Relaxed crystal structures

Sm3Pt7Sb4 (C2/m), relaxed in r2SCAN:
{"group": "C2/m", "cell": {"a": 16.586, "b": 4.271, "c": 10.471, "beta": 128.98}, "sites": [["Sm", "2a", 0, 0, 0], ["Sm", "4i", 0.3288, 0, 0.3153], ["Pt", "2c", 0, 0, 0.5], ["Pt", "4i", 0.1228, 0, 0.8447], ["Pt", "4i", 0.3301, 0, 0.7294], ["Pt", "4i", 0.4832, 0, 0.6735], ["Sb", "4i", 0.1395, 0, 0.4089], ["Sb", "4i", 0.3283, 0, 0.9742]]}

Pt6Sb (P4/mmm), relaxed in r2SCAN:
{"group": "P4/mmm", "cell": {"a": 3.891, "c": 7.858}, "sites": [["Pt", "1a", 0, 0, 0], ["Pt", "4i", 0, 0.5, 0.2626], ["Pt", "1c", 0.5, 0.5, 0], ["Sb", "1b", 0, 0, 0.5]]}

Ru4Pt4Sb (Cmmm), relaxed in r2SCAN:
{"group": "Cmmm", "cell": {"a": 3.85, "b": 19.285, "c": 3.847}, "sites": [["Sb", "2a", 0, 0, 0], ["Pt", "4i", 0, 0.3994, 0], ["Pt", "4j", 0, 0.1009, 0.5], ["Ru", "4i", 0, 0.2055, 0], ["Ru", "4j", 0, 0.2946, 0.5]]}

Rh4Pt4Sb (I4/mmm), relaxed in r2SCAN:
{"group": "I4/mmm", "cell": {"a": 8.336, "c": 3.886}, "sites": [["Sb", "2a", 0, 0, 0], ["Rh", "8h", 0.3351, 0.3351, 0], ["Pt", "8i", 0.3316, 0, 0]]}

W2Pt4Sb (P4/mmm), relaxed in r2SCAN:
{"group": "P4/mmm", "cell": {"a": 3.881, "c": 8.031}, "sites": [["W", "1a", 0, 0, 0], ["W", "1c", 0.5, 0.5, 0], ["Pt", "4i", 0, 0.5, 0.2446], ["Sb", "1b", 0, 0, 0.5]]}

Ru4Pt5Sb (Cmmm), relaxed in r2SCAN:
{"group": "Cmmm", "cell": {"a": 3.866, "b": 20.211, "c": 3.874}, "sites": [["Sb", "2a", 0, 0, 0], ["Pt", "2c", 0.5, 0, 0.5], ["Pt", "4i", 0, 0.3914, 0], ["Pt", "4j", 0, 0.1091, 0.5], ["Ru", "4i", 0, 0.209, 0], ["Ru", "4j", 0, 0.2938, 0.5]]}

Rh4Pt4Sb (Cmmm), relaxed in r2SCAN:
{"group": "Cmmm", "cell": {"a": 3.857, "b": 19.33, "c": 3.854}, "sites": [["Sb", "2a", 0, 0, 0], ["Pt", "4i", 0, 0.4003, 0], ["Pt", "4j", 0, 0.0997, 0.5], ["Rh", "4i", 0, 0.2033, 0], ["Rh", "4j", 0, 0.2961, 0.5]]}

Ru4Pt4Sb (I41/amd), relaxed in r2SCAN:
{"group": "I4_1/amd", "origin": 1, "cell": {"a": 3.846, "c": 38.617}, "sites": [["Sb", "4a", 0, 0, 0], ["Pt", "8e", 0, 0, 0.1997], ["Pt", "8e", 0, 0, 0.3005], ["Ru", "8e", 0, 0, 0.1027], ["Ru", "8e", 0, 0, 0.3973]]}

Ru4Pt4Sb (Pmma), relaxed in r2SCAN:
{"group": "Pmma", "cell": {"a": 3.847, "b": 3.842, "c": 19.331}, "sites": [["Sb", "2e", 0.25, 0, 0.1524], ["Pt", "2f", 0.25, 0.5, 0.0563], ["Pt", "2e", 0.25, 0, 0.9463], ["Pt", "2f", 0.25, 0.5, 0.2547], ["Pt", "2e", 0.25, 0, 0.746], ["Ru", "2e", 0.25, 0, 0.3584], ["Ru", "2f", 0.25, 0.5, 0.6417], ["Ru", "2f", 0.25, 0.5, 0.448], ["Ru", "2e", 0.25, 0, 0.5524]]}
